Relaxed structures from a DFT study of the etch step (*O)2Si(OH)2 + HF(g) + NH3(g) → (*O)2SiF(OH) + H2O(g) + NH3(g) (HF replacing OH, with NH3 as the proton's relay) on amorphous SiO2 with 4.1 OH per nm²

They can include metastable forms and reference structures, such as a clean host or a free molecule. Learned potentials proposed many of the starting structures, and made any amorphous part.

A slab (FH16NO60Si29), relaxed in r2SCAN+rVV10 with the first 34 atoms held:
107
Lattice="12.0481 0 0 -0.1842 12.0409 0 0 0 27.5" pbc="T T F"
H 6.495 8.504 6
H 1.397 2.37 6.221
H 5.891 4.253 6.189
H 11.44 11.547 6.235
O 0.269 11.591 6.618
O 0.771 2.226 6.933
O 8.161 3.645 7.092
H 10.633 4.226 7.212
Si 6.606 3.958 7.436
Si 6.571 8.685 7.449
Si 0.771 0.764 7.654
O 7.192 10.182 7.743
H 2.94 4.14 7.884
Si 9.444 3.98 8.027
O 5.941 2.668 8.148
O 7.549 7.546 8.092
O 5.076 8.57 8.086
O 2.237 0.405 8.21
O 6.488 5.182 8.481
O 9.145 0.083 8.704
O 11.695 0.874 8.784
O 9.067 5.368 8.81
O 3.884 10.753 8.875
O 9.703 2.679 8.951
Si 7.654 6.183 8.968
Si 7.948 10.878 9
Si 3.326 0.06 9.347
Si 10.2 1.178 9.301
Si 4.285 9.267 9.312
O 8.806 9.659 9.647
O 2.968 8.441 9.835
O 6.863 11.426 10.101
O 5.329 9.28 10.562
O 2.308 11.819 10.685
Si 3.005 4.292 9.332
O 2.981 5.888 9.478
O 4.469 1.168 9.663
Si 5.363 2.521 9.668
O 4.38 3.754 9.983
O 1.805 3.573 10.154
O 7.333 6.407 10.543
Si 2.837 7.025 10.583
O 6.527 2.65 10.805
O 10.366 1.094 10.899
Si 9.192 9.473 11.217
O 1.403 6.806 11.314
O 10.69 9.972 11.486
O 11.741 3.271 11.575
O 4.123 7.034 11.587
O 9.063 3.194 11.75
Si 1.307 3.302 11.675
O 9 7.96 11.722
Si 7.115 11.504 11.708
Si 10.458 2.357 11.916
Si 4.963 8.402 11.906
O 7.983 0.88 11.982
Si 7.629 2.45 11.982
Si 7.661 7.076 11.974
Si 2.008 0.28 12.137
O 8.179 10.368 12.102
O 1.961 1.91 12.227
O 0.332 11.78 12.336
O 6.404 7.993 12.474
O 1.714 4.567 12.639
Si 1.178 6.104 12.766
Si 11.466 10.541 12.779
O 5.877 11.386 12.753
O 3.995 9.258 12.874
O 7.927 6.074 13.208
O 0.311 9.293 13.294
O 2.745 11.608 13.269
O 10.699 1.801 13.405
O 11.718 6.127 13.367
O 7.184 2.759 13.506
O 1.983 7.129 13.763
O 10.443 11.161 13.885
Si 3.369 10.28 13.963
Si 10.325 0.625 14.448
Si 1.173 8.436 14.365
Si 5.933 11.381 14.408
O 8.732 0.771 14.704
Si 7.488 1.847 14.841
Si 8.155 6.559 14.766
O 9.695 7.075 14.843
Si 11.205 6.542 14.876
O 2.304 9.465 14.895
O 7.135 10.411 14.932
O 4.562 10.73 14.941
H 8.002 10.836 14.925
O 6.227 0.834 14.989
H 7.275 8.694 14.995
H 3.764 6.819 15.216
O 7.157 7.748 15.204
O 0.12 7.772 15.401
H 5.187 7.634 15.463
O 11.202 0.75 15.795
O 11.346 5.229 15.813
O 7.89 5.352 15.8
N 4.422 7.138 15.921
H 7.827 3.731 15.972
O 7.761 2.759 16.113
H 11.141 1.558 16.308
H 7.041 5.445 16.357
H 10.678 5.111 16.494
H 3.94 7.79 16.529
H 5.076 6.195 16.569
F 5.753 5.468 17.057

A slab (FH16NO60Si29), relaxed in r2SCAN+rVV10 with the first 34 atoms held:
107
Lattice="12.0481 0 0 -0.1842 12.0409 0 0 0 27.5" pbc="T T F"
H 6.495 8.504 6
H 1.397 2.37 6.221
H 5.891 4.253 6.189
H 11.44 11.547 6.235
O 0.269 11.591 6.618
O 0.771 2.226 6.933
O 8.161 3.645 7.092
H 10.633 4.226 7.212
Si 6.606 3.958 7.436
Si 6.571 8.685 7.449
Si 0.771 0.764 7.654
O 7.192 10.182 7.743
H 2.94 4.14 7.884
Si 9.444 3.98 8.027
O 5.941 2.668 8.148
O 7.549 7.546 8.092
O 5.076 8.57 8.086
O 2.237 0.405 8.21
O 6.488 5.182 8.481
O 9.145 0.083 8.704
O 11.695 0.874 8.784
O 9.067 5.368 8.81
O 3.884 10.753 8.875
O 9.703 2.679 8.951
Si 7.654 6.183 8.968
Si 7.948 10.878 9
Si 3.326 0.06 9.347
Si 10.2 1.178 9.301
Si 4.285 9.267 9.312
O 8.806 9.659 9.647
O 2.968 8.441 9.835
O 6.863 11.426 10.101
O 5.329 9.28 10.562
O 2.308 11.819 10.685
Si 3.013 4.292 9.331
O 2.999 5.889 9.471
O 4.471 1.165 9.661
Si 5.368 2.515 9.669
O 4.385 3.749 9.987
O 1.805 3.586 10.151
O 7.31 6.411 10.538
Si 2.843 7.023 10.577
O 6.542 2.632 10.796
O 10.354 1.093 10.901
Si 9.192 9.469 11.215
O 1.41 6.798 11.307
O 10.683 9.979 11.491
O 11.741 3.275 11.568
O 4.126 7.035 11.585
Si 1.309 3.31 11.672
O 8.988 7.951 11.716
Si 7.11 11.488 11.714
O 9.061 3.175 11.78
Si 10.467 2.35 11.926
Si 4.948 8.412 11.908
O 7.958 0.866 12.038
Si 7.619 2.441 12
Si 7.639 7.085 11.959
Si 2.006 0.289 12.135
O 8.174 10.351 12.095
O 1.965 1.919 12.218
O 0.325 11.799 12.337
O 6.389 7.992 12.494
O 1.73 4.57 12.639
Si 1.203 6.108 12.768
Si 11.438 10.578 12.786
O 5.876 11.316 12.751
O 3.971 9.263 12.864
O 7.898 6.049 13.183
O 0.29 9.333 13.303
O 2.751 11.63 13.267
O 10.748 1.791 13.405
O 11.745 6.102 13.378
O 7.129 2.801 13.498
O 1.97 7.167 13.753
O 10.396 11.195 13.88
Si 3.376 10.302 13.96
Si 1.183 8.478 14.35
Si 5.971 11.335 14.409
Si 10.293 0.659 14.47
Si 8.268 6.524 14.691
O 9.743 7.191 14.693
O 8.76 1.016 14.803
H 7.251 9.531 14.776
O 6.222 0.8 14.948
Si 7.395 1.908 14.859
Si 11.234 6.579 14.856
O 2.298 9.507 14.891
O 4.574 10.717 14.939
O 7.223 10.484 14.968
O 7.327 7.778 15.196
H 6.413 7.564 15.404
O 0.106 7.846 15.397
O 11.21 0.712 15.808
O 8.153 5.318 15.755
O 11.298 5.344 15.882
H 7.586 3.776 16.025
O 7.34 2.838 16.153
H 11.205 1.533 16.306
H 10.478 9.009 16.476
H 8.835 9.163 16.5
H 8.603 5.628 16.597
H 10.802 5.544 16.702
N 9.645 8.88 17.05
H 9.569 7.762 17.326
F 9.53 6.474 17.555
H 9.712 9.474 17.869

A slab (FH11O59Si29), relaxed in r2SCAN+rVV10 with the first 34 atoms held:
100
Lattice="12.0481 0 0 -0.1842 12.0409 0 0 0 27.5" pbc="T T F"
H 6.495 8.504 6
H 1.397 2.37 6.221
H 5.891 4.253 6.189
H 11.44 11.547 6.235
O 0.269 11.591 6.618
O 0.771 2.226 6.933
O 8.161 3.645 7.092
H 10.633 4.226 7.212
Si 6.606 3.958 7.436
Si 6.571 8.685 7.449
Si 0.771 0.764 7.654
O 7.192 10.182 7.743
H 2.94 4.14 7.884
Si 9.444 3.98 8.027
O 5.941 2.668 8.148
O 7.549 7.546 8.092
O 5.076 8.57 8.086
O 2.237 0.405 8.21
O 6.488 5.182 8.481
O 9.145 0.083 8.704
O 11.695 0.874 8.784
O 9.067 5.368 8.81
O 3.884 10.753 8.875
O 9.703 2.679 8.951
Si 7.654 6.183 8.968
Si 7.948 10.878 9
Si 3.326 0.06 9.347
Si 10.2 1.178 9.301
Si 4.285 9.267 9.312
O 8.806 9.659 9.647
O 2.968 8.441 9.835
O 6.863 11.426 10.101
O 5.329 9.28 10.562
O 2.308 11.819 10.685
Si 3.011 4.295 9.329
O 3.003 5.891 9.459
O 4.472 1.166 9.661
Si 5.365 2.518 9.672
O 4.383 3.751 9.985
O 1.806 3.584 10.15
O 7.323 6.423 10.535
Si 2.846 7.019 10.573
O 6.52 2.634 10.823
O 10.343 1.091 10.903
Si 9.203 9.483 11.214
O 1.405 6.785 11.282
O 11.732 3.268 11.549
O 10.69 10.001 11.496
O 4.136 7.025 11.571
Si 1.302 3.305 11.667
O 9.002 7.971 11.719
Si 7.105 11.491 11.705
O 9.041 3.184 11.769
Si 10.449 2.362 11.91
Si 4.955 8.401 11.909
O 7.949 0.868 12.041
Si 7.608 2.442 12.017
Si 7.655 7.097 11.957
Si 2.014 0.28 12.144
O 8.189 10.374 12.103
O 1.955 1.913 12.217
O 0.335 11.788 12.371
O 6.405 8.001 12.487
O 1.695 4.567 12.638
Si 1.172 6.112 12.747
O 5.862 11.308 12.722
O 3.958 9.25 12.847
Si 11.441 10.568 12.809
O 7.948 6.065 13.162
O 11.704 6.126 13.341
O 2.764 11.615 13.27
O 10.708 1.834 13.406
O 0.242 9.308 13.35
O 7.167 2.769 13.546
O 1.956 7.161 13.721
O 10.388 11.211 13.889
Si 3.361 10.265 13.959
Si 1.164 8.441 14.374
Si 5.945 11.272 14.374
Si 10.314 0.688 14.469
H 8.025 10.473 14.539
Si 8.224 6.487 14.711
O 8.748 0.885 14.801
O 9.734 7.031 14.841
O 6.223 0.729 14.931
Si 7.406 1.825 14.875
Si 11.26 6.518 14.883
O 2.275 9.49 14.887
O 7.139 10.272 14.863
O 4.572 10.663 14.935
H 7.105 8.423 15.161
O 7.154 7.473 15.358
O 0.132 7.76 15.423
F 8.145 5.139 15.544
O 11.262 0.977 15.746
H 11.227 4.392 15.663
O 11.494 5.284 15.893
O 7.379 2.679 16.223
H 7.51 3.631 16.176
H 11.183 0.444 16.538

A slab (FH11O59Si29), relaxed in r2SCAN+rVV10 with the first 34 atoms held:
100
Lattice="12.0481 0 0 -0.1842 12.0409 0 0 0 27.5" pbc="T T F"
H 6.495 8.504 6
H 1.397 2.37 6.221
H 5.891 4.253 6.189
H 11.44 11.547 6.235
O 0.269 11.591 6.618
O 0.771 2.226 6.933
O 8.161 3.645 7.092
H 10.633 4.226 7.212
Si 6.606 3.958 7.436
Si 6.571 8.685 7.449
Si 0.771 0.764 7.654
O 7.192 10.182 7.743
H 2.94 4.14 7.884
Si 9.444 3.98 8.027
O 5.941 2.668 8.148
O 7.549 7.546 8.092
O 5.076 8.57 8.086
O 2.237 0.405 8.21
O 6.488 5.182 8.481
O 9.145 0.083 8.704
O 11.695 0.874 8.784
O 9.067 5.368 8.81
O 3.884 10.753 8.875
O 9.703 2.679 8.951
Si 7.654 6.183 8.968
Si 7.948 10.878 9
Si 3.326 0.06 9.347
Si 10.2 1.178 9.301
Si 4.285 9.267 9.312
O 8.806 9.659 9.647
O 2.968 8.441 9.835
O 6.863 11.426 10.101
O 5.329 9.28 10.562
O 2.308 11.819 10.685
Si 3.01 4.294 9.33
O 2.998 5.89 9.465
O 4.471 1.166 9.661
Si 5.365 2.518 9.671
O 4.385 3.752 9.985
O 1.807 3.58 10.152
O 7.325 6.418 10.538
Si 2.844 7.021 10.576
O 6.521 2.634 10.822
O 10.345 1.091 10.901
Si 9.204 9.481 11.213
O 1.405 6.79 11.291
O 10.695 9.99 11.49
O 11.732 3.268 11.55
O 4.133 7.028 11.575
Si 1.301 3.303 11.669
O 9.004 7.968 11.718
Si 7.108 11.493 11.705
O 9.045 3.185 11.763
Si 10.451 2.36 11.912
Si 4.956 8.402 11.909
O 7.953 0.869 12.04
Si 7.613 2.444 12.012
Si 7.655 7.097 11.957
Si 2.013 0.278 12.143
O 8.19 10.373 12.1
O 1.953 1.911 12.221
O 0.336 11.781 12.368
O 6.406 8.002 12.484
O 1.698 4.566 12.638
O 5.866 11.317 12.726
Si 1.175 6.109 12.753
Si 11.444 10.558 12.803
O 3.966 9.254 12.852
O 7.946 6.075 13.176
O 11.706 6.122 13.349
O 0.252 9.3 13.342
O 2.764 11.616 13.27
O 10.707 1.818 13.401
O 7.174 2.774 13.54
O 1.958 7.154 13.733
O 10.384 11.193 13.876
Si 3.366 10.271 13.961
Si 1.17 8.443 14.374
Si 5.949 11.29 14.378
Si 10.328 0.664 14.465
H 8.04 10.529 14.621
Si 8.21 6.529 14.717
O 8.766 0.896 14.807
O 9.724 7.07 14.85
O 6.237 0.746 14.937
Si 7.426 1.836 14.87
Si 11.243 6.537 14.867
O 2.285 9.487 14.888
O 7.14 10.291 14.874
O 4.574 10.681 14.937
H 7.111 8.488 15.139
O 7.148 7.536 15.341
O 0.131 7.765 15.422
F 8.108 5.209 15.593
O 11.281 0.758 15.764
O 11.413 5.205 15.776
H 7.524 3.664 16.128
H 11.365 1.607 16.203
O 7.416 2.711 16.207
H 11.269 5.286 16.721

A slab (FH11O59Si29), relaxed in r2SCAN+rVV10 with the first 34 atoms held:
100
Lattice="12.0481 0 0 -0.1842 12.0409 0 0 0 27.5" pbc="T T F"
H 6.495 8.504 6
H 1.397 2.37 6.221
H 5.891 4.253 6.189
H 11.44 11.547 6.235
O 0.269 11.591 6.618
O 0.771 2.226 6.933
O 8.161 3.645 7.092
H 10.633 4.226 7.212
Si 6.606 3.958 7.436
Si 6.571 8.685 7.449
Si 0.771 0.764 7.654
O 7.192 10.182 7.743
H 2.94 4.14 7.884
Si 9.444 3.98 8.027
O 5.941 2.668 8.148
O 7.549 7.546 8.092
O 5.076 8.57 8.086
O 2.237 0.405 8.21
O 6.488 5.182 8.481
O 9.145 0.083 8.704
O 11.695 0.874 8.784
O 9.067 5.368 8.81
O 3.884 10.753 8.875
O 9.703 2.679 8.951
Si 7.654 6.183 8.968
Si 7.948 10.878 9
Si 3.326 0.06 9.347
Si 10.2 1.178 9.301
Si 4.285 9.267 9.312
O 8.806 9.659 9.647
O 2.968 8.441 9.835
O 6.863 11.426 10.101
O 5.329 9.28 10.562
O 2.308 11.819 10.685
Si 3.01 4.294 9.33
O 2.996 5.889 9.465
O 4.471 1.166 9.661
Si 5.365 2.518 9.671
O 4.384 3.752 9.985
O 1.807 3.579 10.152
O 7.325 6.419 10.537
Si 2.844 7.021 10.576
O 6.521 2.634 10.822
O 10.343 1.089 10.902
Si 9.205 9.481 11.213
O 1.405 6.792 11.291
O 10.696 9.99 11.488
O 11.732 3.266 11.551
O 4.134 7.027 11.574
Si 1.3 3.303 11.669
O 9.004 7.969 11.718
Si 7.108 11.491 11.705
O 9.044 3.183 11.764
Si 10.45 2.358 11.913
Si 4.956 8.402 11.909
O 7.949 0.868 12.044
Si 7.611 2.444 12.014
Si 7.656 7.098 11.957
Si 2.014 0.279 12.144
O 8.193 10.374 12.099
O 1.954 1.911 12.221
O 0.337 11.782 12.369
O 6.406 8.002 12.485
O 1.696 4.567 12.637
O 5.866 11.309 12.726
Si 1.173 6.11 12.753
Si 11.444 10.559 12.802
O 3.963 9.252 12.85
O 7.948 6.074 13.173
O 11.703 6.126 13.346
O 0.252 9.301 13.341
O 2.766 11.617 13.27
O 10.706 1.816 13.402
O 7.173 2.777 13.542
O 1.956 7.154 13.735
O 10.384 11.194 13.875
Si 3.367 10.27 13.96
Si 1.169 8.445 14.374
Si 5.95 11.285 14.377
Si 10.325 0.663 14.467
H 8.043 10.534 14.64
Si 8.212 6.517 14.716
O 8.764 0.899 14.81
O 6.235 0.743 14.931
Si 7.422 1.835 14.87
Si 11.248 6.536 14.868
O 9.726 7.059 14.852
O 2.284 9.488 14.888
O 7.141 10.289 14.879
O 4.576 10.675 14.936
H 7.112 8.472 15.144
O 7.149 7.521 15.345
O 0.13 7.769 15.423
F 8.111 5.193 15.584
O 11.277 0.752 15.768
O 11.433 5.208 15.779
H 7.521 3.655 16.141
H 11.32 1.583 16.244
O 7.399 2.704 16.212
H 11.409 5.313 16.732

A slab (FH11O59Si29), relaxed in r2SCAN+rVV10 with the first 34 atoms held:
100
Lattice="12.0481 0 0 -0.1842 12.0409 0 0 0 27.5" pbc="T T F"
H 6.495 8.504 6
H 1.397 2.37 6.221
H 5.891 4.253 6.189
H 11.44 11.547 6.235
O 0.269 11.591 6.618
O 0.771 2.226 6.933
O 8.161 3.645 7.092
H 10.633 4.226 7.212
Si 6.606 3.958 7.436
Si 6.571 8.685 7.449
Si 0.771 0.764 7.654
O 7.192 10.182 7.743
H 2.94 4.14 7.884
Si 9.444 3.98 8.027
O 5.941 2.668 8.148
O 7.549 7.546 8.092
O 5.076 8.57 8.086
O 2.237 0.405 8.21
O 6.488 5.182 8.481
O 9.145 0.083 8.704
O 11.695 0.874 8.784
O 9.067 5.368 8.81
O 3.884 10.753 8.875
O 9.703 2.679 8.951
Si 7.654 6.183 8.968
Si 7.948 10.878 9
Si 3.326 0.06 9.347
Si 10.2 1.178 9.301
Si 4.285 9.267 9.312
O 8.806 9.659 9.647
O 2.968 8.441 9.835
O 6.863 11.426 10.101
O 5.329 9.28 10.562
O 2.308 11.819 10.685
Si 3.011 4.295 9.33
O 3.001 5.891 9.462
O 4.472 1.166 9.662
Si 5.365 2.518 9.672
O 4.383 3.751 9.985
O 1.805 3.585 10.152
O 7.323 6.423 10.535
Si 2.846 7.02 10.575
O 6.52 2.634 10.826
O 10.344 1.091 10.903
Si 9.204 9.481 11.213
O 1.406 6.788 11.288
O 10.694 9.995 11.486
O 11.731 3.268 11.552
O 4.136 7.027 11.573
Si 1.301 3.307 11.669
O 9.002 7.97 11.719
Si 7.107 11.491 11.705
O 9.043 3.183 11.771
Si 10.45 2.361 11.912
Si 4.955 8.402 11.91
O 7.951 0.867 12.04
Si 7.609 2.441 12.019
Si 7.654 7.097 11.957
Si 2.014 0.282 12.142
O 8.192 10.374 12.102
O 1.955 1.914 12.218
O 0.335 11.788 12.366
O 6.405 8.002 12.488
O 1.694 4.568 12.64
O 5.864 11.308 12.724
Si 1.173 6.114 12.753
O 3.959 9.253 12.848
Si 11.445 10.562 12.798
O 7.946 6.064 13.163
O 11.705 6.133 13.347
O 0.253 9.307 13.339
O 2.763 11.618 13.27
O 10.708 1.829 13.407
O 7.172 2.764 13.549
O 1.959 7.161 13.729
O 10.388 11.198 13.878
Si 3.362 10.269 13.959
Si 1.167 8.445 14.372
Si 5.947 11.272 14.375
Si 10.321 0.674 14.463
H 8.024 10.47 14.547
Si 8.224 6.487 14.711
O 8.756 0.875 14.798
O 9.731 7.041 14.837
O 6.232 0.727 14.936
Si 7.418 1.819 14.876
Si 11.258 6.532 14.886
O 2.276 9.495 14.888
O 7.136 10.265 14.863
O 4.572 10.667 14.936
H 7.099 8.419 15.164
O 7.151 7.468 15.361
O 0.128 7.777 15.422
F 8.156 5.139 15.544
O 11.274 0.943 15.74
H 11.179 4.422 15.708
O 11.495 5.306 15.904
O 7.401 2.675 16.225
H 7.523 3.627 16.175
H 11.298 0.313 16.462

A slab (FH11O59Si29), relaxed in r2SCAN+rVV10 with the first 34 atoms held:
100
Lattice="12.0481 0 0 -0.1842 12.0409 0 0 0 27.5" pbc="T T F"
H 6.495 8.504 6
H 1.397 2.37 6.221
H 5.891 4.253 6.189
H 11.44 11.547 6.236
O 0.269 11.59 6.618
O 0.771 2.226 6.933
O 8.161 3.645 7.092
H 10.634 4.226 7.212
Si 6.606 3.958 7.436
Si 6.571 8.685 7.449
Si 0.771 0.764 7.654
O 7.192 10.182 7.744
H 2.94 4.14 7.884
Si 9.444 3.98 8.027
O 5.941 2.668 8.148
O 7.549 7.546 8.092
O 5.076 8.57 8.086
O 2.237 0.405 8.21
O 6.488 5.182 8.481
O 9.145 0.083 8.704
O 11.695 0.874 8.784
O 9.067 5.368 8.81
O 3.884 10.753 8.875
O 9.703 2.679 8.951
Si 7.654 6.183 8.968
Si 7.948 10.878 9
Si 3.326 0.06 9.346
Si 10.2 1.178 9.301
Si 4.285 9.267 9.312
O 8.806 9.659 9.647
O 2.968 8.441 9.835
O 6.863 11.426 10.101
O 5.329 9.28 10.562
O 2.308 11.819 10.685
Si 3.015 4.294 9.329
O 3.009 5.891 9.456
O 4.472 1.166 9.661
Si 5.367 2.517 9.673
O 4.386 3.75 9.986
O 1.81 3.587 10.155
O 7.324 6.42 10.536
Si 2.849 7.018 10.569
O 6.523 2.631 10.824
O 10.345 1.09 10.902
Si 9.2 9.479 11.214
O 1.405 6.781 11.274
O 11.732 3.266 11.546
O 10.688 9.995 11.496
O 4.135 7.025 11.572
Si 1.3 3.303 11.669
O 9.003 7.967 11.718
Si 7.105 11.49 11.705
O 9.046 3.18 11.772
Si 10.453 2.358 11.913
Si 4.956 8.4 11.909
O 7.951 0.865 12.044
Si 7.612 2.44 12.019
Si 7.655 7.094 11.958
Si 2.012 0.276 12.144
O 8.185 10.369 12.102
O 1.951 1.909 12.22
O 0.335 11.778 12.371
O 6.405 8.001 12.485
O 1.69 4.565 12.644
Si 1.17 6.113 12.739
O 5.86 11.312 12.723
O 3.96 9.249 12.848
Si 11.435 10.563 12.811
O 7.943 6.067 13.169
O 11.707 6.131 13.343
O 2.761 11.612 13.271
O 10.722 1.818 13.402
O 0.232 9.301 13.359
O 7.171 2.77 13.545
O 1.96 7.157 13.715
O 10.379 11.208 13.885
Si 3.361 10.263 13.96
Si 1.162 8.433 14.371
Si 5.943 11.282 14.374
Si 10.317 0.687 14.472
H 8.03 10.51 14.575
Si 8.204 6.5 14.718
O 8.752 0.889 14.808
O 9.715 7.048 14.85
O 6.224 0.738 14.933
Si 7.41 1.832 14.878
Si 11.23 6.516 14.875
O 2.276 9.481 14.884
O 7.139 10.287 14.867
O 4.57 10.668 14.935
H 7.106 8.457 15.139
O 7.139 7.507 15.342
O 0.141 7.734 15.421
F 8.088 5.171 15.57
O 11.27 0.943 15.752
O 11.257 5.227 15.843
H -0.004 4.688 15.936
O 7.37 2.687 16.226
H 7.588 3.623 16.188
H 11.086 0.496 16.578

A slab (FH11O59Si29), relaxed in r2SCAN+rVV10 with the first 34 atoms held:
100
Lattice="12.0481 0 0 -0.1842 12.0409 0 0 0 27.5" pbc="T T F"
H 6.495 8.504 6
H 1.397 2.37 6.221
H 5.891 4.253 6.189
H 11.44 11.547 6.235
O 0.269 11.591 6.618
O 0.771 2.226 6.933
O 8.161 3.645 7.092
H 10.633 4.226 7.212
Si 6.606 3.958 7.436
Si 6.571 8.685 7.449
Si 0.771 0.764 7.654
O 7.192 10.182 7.743
H 2.94 4.14 7.884
Si 9.444 3.98 8.027
O 5.941 2.668 8.148
O 7.549 7.546 8.092
O 5.076 8.57 8.086
O 2.237 0.405 8.21
O 6.488 5.182 8.481
O 9.145 0.083 8.704
O 11.695 0.874 8.784
O 9.067 5.368 8.81
O 3.884 10.753 8.875
O 9.703 2.679 8.951
Si 7.654 6.183 8.968
Si 7.948 10.878 9
Si 3.326 0.06 9.347
Si 10.2 1.178 9.301
Si 4.285 9.267 9.312
O 8.806 9.659 9.647
O 2.968 8.441 9.835
O 6.863 11.426 10.101
O 5.329 9.28 10.562
O 2.308 11.819 10.685
Si 3.015 4.3 9.33
O 3.018 5.895 9.46
O 4.472 1.163 9.659
Si 5.361 2.515 9.665
O 4.384 3.747 9.988
O 1.806 3.6 10.153
O 7.309 6.441 10.524
Si 2.85 7.022 10.575
O 6.529 2.616 10.801
O 10.338 1.097 10.903
Si 9.19 9.472 11.217
O 1.407 6.789 11.279
O 11.729 3.278 11.538
O 10.666 10.017 11.499
O 4.135 7.031 11.58
Si 1.298 3.321 11.669
O 8.999 7.961 11.727
Si 7.094 11.488 11.705
O 9.037 3.179 11.772
Si 10.454 2.369 11.912
Si 4.964 8.4 11.918
Si 7.607 2.435 11.998
Si 7.656 7.077 11.96
Si 2.003 0.292 12.136
O 7.949 0.857 12.064
O 8.157 10.348 12.108
O 1.955 1.925 12.211
O 0.317 11.815 12.354
O 6.407 7.974 12.511
O 1.688 4.581 12.642
Si 1.167 6.129 12.75
O 5.843 11.314 12.713
Si 11.419 10.602 12.803
O 3.974 9.259 12.857
O 7.96 5.962 13.081
O 11.704 6.163 13.342
O 0.239 9.353 13.339
O 2.748 11.622 13.262
O 10.723 1.843 13.403
O 7.111 2.774 13.509
O 1.949 7.19 13.717
O 10.357 11.245 13.876
Si 3.359 10.281 13.956
H 7.86 10.133 14.227
Si 1.152 8.474 14.357
Si 5.942 11.268 14.365
Si 10.313 0.718 14.478
Si 8.392 6.075 14.64
Si 7.365 1.833 14.824
O 9.694 7.023 14.78
O 6.193 0.742 14.92
O 8.77 1.041 14.854
Si 11.246 6.561 14.883
O 2.27 9.51 14.883
O 7.173 10.36 14.863
O 4.553 10.704 14.94
O 8.807 4.656 15.273
F 7.19 6.717 15.432
O 0.11 7.814 15.406
H 8.147 4.109 15.746
O 11.268 0.946 15.761
H 10.768 4.685 15.915
O 11.48 5.337 15.901
O 7.257 2.781 16.155
H 11.392 0.241 16.396
H 6.419 2.782 16.622

A slab (FH16NO60Si29), relaxed in r2SCAN+rVV10 with the first 34 atoms held:
107
Lattice="12.0481 0 0 -0.1842 12.0409 0 0 0 27.5" pbc="T T F"
H 6.495 8.504 6
H 1.397 2.37 6.221
H 5.891 4.253 6.189
H 11.44 11.547 6.235
O 0.269 11.591 6.618
O 0.771 2.226 6.933
O 8.161 3.645 7.092
H 10.633 4.226 7.212
Si 6.606 3.958 7.436
Si 6.571 8.685 7.449
Si 0.771 0.764 7.654
O 7.192 10.182 7.743
H 2.94 4.14 7.884
Si 9.444 3.98 8.027
O 5.941 2.668 8.148
O 7.549 7.546 8.092
O 5.076 8.57 8.086
O 2.237 0.405 8.21
O 6.488 5.182 8.481
O 9.145 0.083 8.704
O 11.695 0.874 8.784
O 9.067 5.368 8.81
O 3.884 10.753 8.875
O 9.703 2.679 8.951
Si 7.654 6.183 8.968
Si 7.948 10.878 9
Si 3.326 0.06 9.347
Si 10.2 1.178 9.301
Si 4.285 9.267 9.312
O 8.806 9.659 9.647
O 2.968 8.441 9.835
O 6.863 11.426 10.101
O 5.329 9.28 10.562
O 2.308 11.819 10.685
Si 3.017 4.295 9.332
O 3.007 5.891 9.468
O 4.469 1.165 9.658
Si 5.364 2.513 9.665
O 4.389 3.75 9.988
O 1.813 3.59 10.157
O 7.313 6.418 10.534
Si 2.845 7.023 10.576
O 6.536 2.605 10.792
O 10.347 1.094 10.902
Si 9.195 9.468 11.217
O 1.402 6.803 11.285
O 11.729 3.28 11.534
O 10.675 9.996 11.519
O 4.129 7.029 11.584
Si 1.296 3.313 11.67
O 8.997 7.953 11.71
Si 7.106 11.487 11.704
O 9.04 3.179 11.757
Si 10.453 2.369 11.907
Si 4.964 8.401 11.908
Si 7.612 2.431 11.994
Si 7.657 7.071 11.965
Si 2.004 0.282 12.142
O 7.964 0.855 12.06
O 8.169 10.35 12.102
O 1.948 1.918 12.218
O 0.323 11.796 12.373
O 6.403 7.981 12.496
O 1.68 4.583 12.641
Si 1.155 6.129 12.747
O 5.858 11.311 12.718
Si 11.409 10.596 12.828
O 3.978 9.248 12.861
O 7.941 6.023 13.155
O 11.7 6.182 13.344
O 2.757 11.61 13.265
O 10.723 1.849 13.4
O 0.228 9.349 13.389
O 7.114 2.779 13.49
O 1.965 7.171 13.727
O 10.331 11.259 13.873
Si 3.373 10.276 13.96
Si 1.159 8.461 14.378
Si 5.961 11.277 14.368
Si 10.315 0.731 14.492
H 8.029 10.409 14.482
Si 8.279 6.396 14.717
O 9.698 7.195 14.736
O 6.255 0.734 14.919
O 8.788 1.092 14.897
Si 7.37 1.898 14.856
H 3.814 6.283 14.903
Si 11.193 6.595 14.867
O 2.302 9.478 14.891
O 7.148 10.268 14.852
O 4.583 10.679 14.937
H 7.119 8.3 15.153
O 7.114 7.347 15.341
O 0.151 7.762 15.432
H 5.303 6.711 15.512
O 8.518 5.089 15.61
N 4.436 6.199 15.702
O 11.301 0.765 15.767
H 7.947 4.296 15.783
O 11.251 5.319 15.849
H 4.726 5.002 15.994
H 10.364 4.963 16.026
O 7.238 2.899 16.106
H 11.35 1.557 16.305
H 6.304 3.287 16.252
F 5.007 3.929 16.302
H 3.979 6.642 16.492
